Relaxed structures: P63/mmc Tb(0001) on R-3m Ba3Nb2O8(01-15)

12 cells of Tb(0001) on 2 of Ba3Nb2O8(01-15), with [1-100] along [2-1-10]; the film is strained by +2.8% and −4.6% in the plane and +0.8% along its normal. The learned potential PET-MAD placed the film on the substrate, for up to three pairs of terminations. DFT then relaxed up to 6 Å on each side of the interface, with the rest of the substrate held and the rest of the film rigid, and the same atoms of each slab alone.

The interface (Ba36Nb24O96Tb60), relaxed in r2SCAN+rVV10:
216
Lattice="6.0061 0 0 0 22.4315 0 0 0 46.08" pbc="T T F"
O 5.446 1.07 6.88
O 2.443 12.286 6.88
O 4.572 4.498 7.067
O 1.569 15.714 7.067
O 1.703 4.221 7.33
O 4.706 15.437 7.33
O 2.743 9.28 7.524
O 5.746 20.495 7.524
Ba 3.075 6.523 7.939
Ba 0.072 17.738 7.939
Ba 3.322 2.288 7.975
Ba 0.319 13.504 7.975
Nb 0.086 4.66 8.069
Nb 2.984 11.062 8.091
Nb 3.089 15.876 8.069
Nb 5.987 22.277 8.091
Ba 0.1 9.059 8.258
Ba 3.103 20.275 8.258
O 0.213 6.502 8.402
O 3.216 17.718 8.402
O 1.752 0.112 8.677
O 4.755 11.327 8.677
O 4.757 0.196 9.445
O 1.754 11.412 9.445
O 5.747 3.798 9.677
O 2.744 15.014 9.677
O 4.379 8.283 10.119
O 1.376 19.499 10.119
O 2.897 5.455 10.197
O 5.899 16.671 10.197
O 1.304 8.54 10.464
O 4.307 19.755 10.464
O 2.926 2.377 10.718
O 5.929 13.593 10.718
Nb 2.972 8.651 11.277
Nb 5.975 19.867 11.277
Ba 5.975 1.906 11.38
Nb 2.993 4.097 11.442
Ba 5.991 6.319 11.362
Ba 5.952 10.879 11.401
Ba 2.972 13.121 11.38
Nb 5.996 15.313 11.442
Ba 2.988 17.534 11.362
Ba 2.949 22.095 11.401
O 3.205 10.375 11.917
O 0.202 21.591 11.917
O 1.495 4.31 12.503
O 4.511 4.31 12.503
O 1.508 15.526 12.503
O 4.498 15.526 12.503
O 3.003 7.5 12.709
O 0 18.716 12.709
O 0 9.221 13.346
O 3.003 20.437 13.346
O 1.495 1.195 13.553
O 4.511 1.195 13.553
O 1.508 12.411 13.553
O 4.498 12.411 13.553
O 0 6.311 14.146
O 3.003 17.527 14.146
Nb 3.003 1.472 14.588
Nb 0 12.688 14.588
Ba 0 3.65 14.667
Ba 3.003 5.875 14.689
Ba 3.003 10.37 14.678
Ba 3.003 14.866 14.667
Ba 0 17.091 14.689
Ba 0 21.586 14.678
Nb 0 8.054 14.767
Nb 3.003 19.269 14.767
O 3.003 3.214 15.21
O 0 14.43 15.21
O 1.508 8.33 15.803
O 4.498 8.33 15.803
O 1.495 19.546 15.803
O 4.511 19.546 15.803
O 3.003 0.304 16.01
O 0 11.52 16.01
O 0 2.025 16.646
O 3.003 13.241 16.646
O 1.508 5.215 16.853
O 4.498 5.215 16.853
O 1.495 16.431 16.853
O 4.511 16.431 16.853
O 3.003 10.332 17.446
O 0 21.547 17.446
Nb 0 5.492 17.888
Nb 3.003 16.708 17.888
Ba 3.003 3.175 17.978
Ba 3.003 7.67 17.967
Ba 0 9.896 17.989
Ba 0 14.391 17.978
Ba 0 18.886 17.967
Ba 3.003 21.111 17.989
Nb 0 0.858 18.068
Nb 3.003 12.074 18.068
O 0 7.234 18.51
O 3.003 18.45 18.51
O 1.508 1.135 19.103
O 4.498 1.135 19.103
O 1.495 12.351 19.103
O 4.511 12.351 19.103
O 0 4.325 19.31
O 3.003 15.541 19.31
O 3.003 6.046 19.946
O 0 17.261 19.946
O 1.495 9.236 20.153
O 4.511 9.236 20.153
O 1.508 20.451 20.153
O 4.498 20.451 20.153
O 2.938 3.153 20.755
O 0.08 14.368 20.76
Nb 2.995 9.493 21.165
Nb 0.008 20.707 21.165
Ba 3.094 0.557 21.339
Ba 0.116 2.731 21.268
Ba 5.925 11.763 21.325
Ba 2.891 13.943 21.261
Nb 3.073 4.901 21.376
Ba 0.045 7.247 21.397
Nb 5.93 16.117 21.377
Ba 2.946 18.462 21.4
O 0.018 0.038 21.803
O 2.97 11.259 21.791
O 4.672 5.104 22.276
O 4.317 16.298 22.258
O 0.085 19.415 22.447
O 1.643 5.266 22.509
O 2.922 8.209 22.455
O 1.338 16.491 22.524
O 4.635 2.099 23.4
O 4.375 13.297 23.409
O 1.73 2.099 23.569
O 1.274 13.289 23.599
O 5.531 7.427 24.232
O 3.487 18.706 24.156
Ba 0.169 0.092 24.423
Ba 2.844 11.268 24.412
Ba 2.917 15.577 24.448
Ba 0.074 4.384 24.476
Ba 2.991 6.792 24.558
Ba 5.999 18.042 24.572
Nb 3.249 2.141 24.667
Nb 5.752 13.319 24.681
O 3.423 0.07 24.97
O 5.578 11.272 24.997
Nb 5.822 9.09 25.09
Nb 3.17 20.337 25.074
O 3.537 3.988 25.154
O 1.696 9.063 25.181
O 5.474 15.181 25.162
O 1.294 20.311 25.176
O 4.167 9.258 26.288
O 4.842 20.524 26.272
O 2.618 1.987 26.617
O 0.35 13.198 26.663
Tb 3.838 0.145 27.309
Tb 5.195 11.318 27.349
Tb 3.868 3.775 27.432
Tb 2.069 9.244 27.402
Tb 5.064 14.978 27.392
Tb 0.917 20.475 27.417
Tb 3.963 19.092 27.848
Tb 4.94 7.815 27.916
Tb 2.141 13.242 27.918
Tb 0.874 2.019 27.951
Tb 1.292 5.556 28.336
Tb 1.724 16.808 28.285
Tb 4.837 16.837 30.449
Tb 1.937 11.111 30.473
Tb 1.875 22.351 30.474
Tb 4.792 5.516 30.559
Tb 1.878 7.611 30.638
Tb 4.913 13.161 30.585
Tb 4.795 1.894 30.664
Tb 4.987 9.547 30.721
Tb 1.859 18.825 30.734
Tb 4.906 20.692 30.708
Tb 1.914 3.642 30.799
Tb 1.933 14.948 30.868
Tb 3.929 0.037 33.461
Tb 0.926 1.906 33.461
Tb 3.929 3.776 33.461
Tb 0.926 5.645 33.461
Tb 3.929 7.514 33.461
Tb 0.926 9.383 33.461
Tb 3.929 11.253 33.461
Tb 0.926 13.122 33.461
Tb 3.929 14.991 33.461
Tb 0.926 16.861 33.461
Tb 3.929 18.73 33.461
Tb 0.926 20.599 33.461
Tb 1.834 0.031 36.349
Tb 4.837 1.9 36.349
Tb 1.834 3.769 36.349
Tb 4.837 5.639 36.349
Tb 1.834 7.508 36.349
Tb 4.837 9.377 36.349
Tb 1.834 11.246 36.349
Tb 4.837 13.116 36.349
Tb 1.834 14.985 36.349
Tb 4.837 16.854 36.349
Tb 1.834 18.724 36.349
Tb 4.837 20.593 36.349
Tb 3.94 0.022 39.094
Tb 0.937 1.891 39.094
Tb 3.94 3.76 39.094
Tb 0.937 5.629 39.094
Tb 3.94 7.499 39.094
Tb 0.937 9.368 39.094
Tb 3.94 11.237 39.094
Tb 0.937 13.107 39.094
Tb 3.94 14.976 39.094
Tb 0.937 16.845 39.094
Tb 3.94 18.714 39.094
Tb 0.937 20.584 39.094

The strained slab of P63/mmc Tb(0001) alone (Tb60), relaxed in r2SCAN+rVV10:
60
Lattice="6.0061 0 0 0 22.4315 0 0 0 25.6" pbc="T T F"
Tb 4.349 0.123 7.169
Tb 1.343 1.99 7.167
Tb 4.346 3.86 7.168
Tb 1.342 5.727 7.167
Tb 4.346 7.601 7.169
Tb 1.345 9.466 7.167
Tb 4.346 11.34 7.17
Tb 1.342 13.209 7.171
Tb 4.345 15.075 7.164
Tb 1.342 16.952 7.176
Tb 4.346 18.816 7.163
Tb 1.348 20.686 7.17
Tb 2.236 0.129 9.92
Tb 5.239 1.998 9.919
Tb 2.234 3.868 9.92
Tb 5.239 5.735 9.92
Tb 2.235 7.607 9.921
Tb 5.239 9.475 9.92
Tb 2.234 11.343 9.919
Tb 5.237 13.215 9.922
Tb 2.236 15.083 9.92
Tb 5.239 16.951 9.92
Tb 2.237 18.822 9.92
Tb 5.24 20.69 9.919
Tb 4.328 0.134 12.804
Tb 1.325 2.004 12.804
Tb 4.328 3.873 12.804
Tb 1.325 5.742 12.804
Tb 4.328 7.612 12.804
Tb 1.325 9.481 12.804
Tb 4.328 11.35 12.804
Tb 1.325 13.219 12.804
Tb 4.328 15.089 12.804
Tb 1.325 16.958 12.804
Tb 4.328 18.827 12.804
Tb 1.325 20.697 12.804
Tb 2.233 0.128 15.691
Tb 5.236 1.998 15.691
Tb 2.233 3.867 15.691
Tb 5.236 5.736 15.691
Tb 2.233 7.605 15.691
Tb 5.236 9.475 15.691
Tb 2.233 11.344 15.691
Tb 5.236 13.213 15.691
Tb 2.233 15.083 15.691
Tb 5.236 16.952 15.691
Tb 2.233 18.821 15.691
Tb 5.236 20.69 15.691
Tb 4.339 0.119 18.437
Tb 1.336 1.988 18.437
Tb 4.339 3.858 18.437
Tb 1.336 5.727 18.437
Tb 4.339 7.596 18.437
Tb 1.336 9.465 18.437
Tb 4.339 11.335 18.437
Tb 1.336 13.204 18.437
Tb 4.339 15.073 18.437
Tb 1.336 16.942 18.437
Tb 4.339 18.812 18.437
Tb 1.336 20.681 18.437
